Relaxed crystal structures

CaLuMn4Si4 (P4/mmm), relaxed in r2SCAN:
{"group": "P4/mmm", "cell": {"a": 4.016, "c": 10.38}, "sites": [["Ca", "1a", 0, 0, 0], ["Lu", "1d", 0.5, 0.5, 0.5], ["Mn", "4i", 0, 0.5, 0.2542], ["Si", "2g", 0, 0, 0.3869], ["Si", "2h", 0.5, 0.5, 0.1173]]}

Lu2Mn3Si5 (P4/mnc), relaxed in r2SCAN:
{"group": "P4/mnc", "cell": {"a": 10.478, "c": 5.405}, "sites": [["Lu", "8h", 0.0742, 0.2394, 0], ["Mn", "8h", 0.3821, 0.3612, 0], ["Mn", "4d", 0, 0.5, 0.25], ["Si", "8g", 0.1757, 0.6757, 0.25], ["Si", "4e", 0, 0, 0.2241], ["Si", "8h", 0.1833, 0.4765, 0]]}

LuMn2SiC (Cmcm), relaxed in r2SCAN:
{"group": "Cmcm", "cell": {"a": 3.621, "b": 10.656, "c": 6.977}, "sites": [["Lu", "4c", 0, 0.5391, 0.25], ["Mn", "8f", 0, 0.8329, 0.0602], ["Si", "4c", 0, 0.2612, 0.25], ["C", "4a", 0, 0, 0]]}

LuMnB2 (Pnma), relaxed in r2SCAN:
{"group": "Pnma", "cell": {"a": 5.717, "b": 5.158, "c": 6.256}, "sites": [["Lu", "4c", 0.0106, 0.25, 0.6654], ["Mn", "4c", 0.182, 0.25, 0.1877], ["B", "8d", 0.3681, 0.0815, 0.4655]]}

Lu10Mn13C18 (I-43m), relaxed in r2SCAN:
{"group": "I-43m", "cell": {"a": 9.973}, "sites": [["Lu", "12d", 0.25, 0.5, 0], ["Lu", "8c", 0.7945, 0.7945, 0.7945], ["Mn", "2a", 0, 0, 0], ["Mn", "24g", 0.0789, 0.0789, 0.2633], ["C", "24g", 0.2609, 0.2609, 0.0379], ["C", "12e", 0.4308, 0, 0]]}

Lu10MgMn12C18 (I-43m), relaxed in r2SCAN:
{"group": "I-43m", "cell": {"a": 9.994}, "sites": [["Lu", "12d", 0.25, 0.5, 0], ["Lu", "8c", 0.7942, 0.7942, 0.7942], ["Mg", "2a", 0, 0, 0], ["Mn", "24g", 0.0793, 0.0793, 0.2648], ["C", "24g", 0.2609, 0.2609, 0.0378], ["C", "12e", 0.431, 0, 0]]}

Lu5Mn6C9 (I-43m), relaxed in r2SCAN:
{"group": "I-43m", "cell": {"a": 9.989}, "sites": [["Lu", "12d", 0.25, 0.5, 0], ["Lu", "8c", 0.7933, 0.7933, 0.7933], ["Mn", "24g", 0.0787, 0.0787, 0.2625], ["C", "24g", 0.2606, 0.2606, 0.0345], ["C", "12e", 0.4313, 0, 0]]}

Lu10Mn12AlC18 (I-43m), relaxed in r2SCAN:
{"group": "I-43m", "cell": {"a": 9.957}, "sites": [["Lu", "12d", 0.25, 0.5, 0], ["Lu", "8c", 0.7946, 0.7946, 0.7946], ["Al", "2a", 0, 0, 0], ["Mn", "24g", 0.0789, 0.0789, 0.2627], ["C", "24g", 0.2612, 0.2612, 0.0385], ["C", "12e", 0.4305, 0, 0]]}

Lu10Mn12CuC18 (I-43m), relaxed in r2SCAN:
{"group": "I-43m", "cell": {"a": 9.958}, "sites": [["Lu", "12d", 0.25, 0.5, 0], ["Lu", "8c", 0.794, 0.794, 0.794], ["Cu", "2a", 0, 0, 0], ["Mn", "24g", 0.0783, 0.0783, 0.2606], ["C", "24g", 0.2611, 0.2611, 0.0365], ["C", "12e", 0.431, 0, 0]]}

LuMn2 (Cmcm), relaxed in r2SCAN:
{"group": "Cmcm", "cell": {"a": 5.432, "b": 9.235, "c": 8.752}, "sites": [["Lu", "8f", 0, 0.3298, 0.0635], ["Mn", "4a", 0, 0, 0], ["Mn", "4c", 0, 0.8155, 0.25], ["Mn", "8g", 0.2493, 0.0702, 0.25]]}

Lu10Mn12CuC18 (Cm), relaxed in r2SCAN:
{"group": "Cm", "cell": {"a": 9.919, "b": 14.142, "c": 8.628, "beta": 125.1}, "sites": [["Lu", "4b", 0.375, 0.1254, 0.75], ["Lu", "4b", 0.6199, 0.1254, 0.2455], ["Lu", "4b", 0.4996, 0.2524, 0.5015], ["Lu", "2a", 0.5863, 0, 0.5874], ["Lu", "2a", -0.0017, 0, 0.4081], ["Lu", "4b", 0.2038, 0.2059, 0.0011], ["Mn", "2a", -0.0098, 0, -0.0034], ["Cu", "2a", 0.3507, 0, 0.1692], ["Mn", "2a", 0.1835, 0, 0.8384], ["Mn", "4b", 0.7383, 0.0791, -0.0004], ["Mn", "4b", 0.2515, 0.0944, 0.3424], ["Mn", "4b", 0.0092, 0.1708, 0.1811], ["Mn", "4b", 0.8292, 0.1687, 0.819], ["Mn", "4b", 0.9023, 0.0916, 0.6527], ["C", "2a", 0.3026, 0, 0.52], ["C", "2a", 0.7698, 0, 0.4737], ["C", "4b", 0.9586, 0.2619, -0.0028], ["C", "4b", 0.4057, 0.1185, 0.3037], ["C", "4b", 0.6274, 0.1501, 0.7794], ["C", "4b", 0.8461, 0.1488, 0.2216], ["C", "4b", 0.109, 0.1108, 0.6979], ["C", "2a", 0.4243, 0, -0.0147], ["C", "2a", 0.5691, 0, -0.002], ["C", "4b", 0.2135, 0.2145, 0.4314], ["C", "4b", 0.7816, 0.2151, 0.567]]}

Lu10Mn12CuC18 (R3m), relaxed in r2SCAN:
{"group": "R3m", "cell": {"a": 14.163, "c": 8.649}, "sites": [["Lu", "18c", -0.0001, 0.7514, 0.5], ["Cu", "3a", 0, 0, 0.515], ["Lu", "9b", 0.8633, 0.1367, 0.1344], ["Lu", "3a", 0, 0, -0.0004], ["Mn", "9b", 0.0631, 0.9369, 0.2828], ["Mn", "9b", 0.1153, 0.8847, 0.0661], ["Mn", "18c", 0.8306, 0.8237, 0.8224], ["C", "9b", 0.9258, 0.0742, 0.3691], ["C", "9b", 0.1035, 0.8965, 0.68], ["C", "18c", 0.7248, 0.9738, 0.9719], ["C", "9b", 0.1441, 0.8559, 0.2873], ["C", "9b", 0.8574, 0.1426, 0.7109]]}
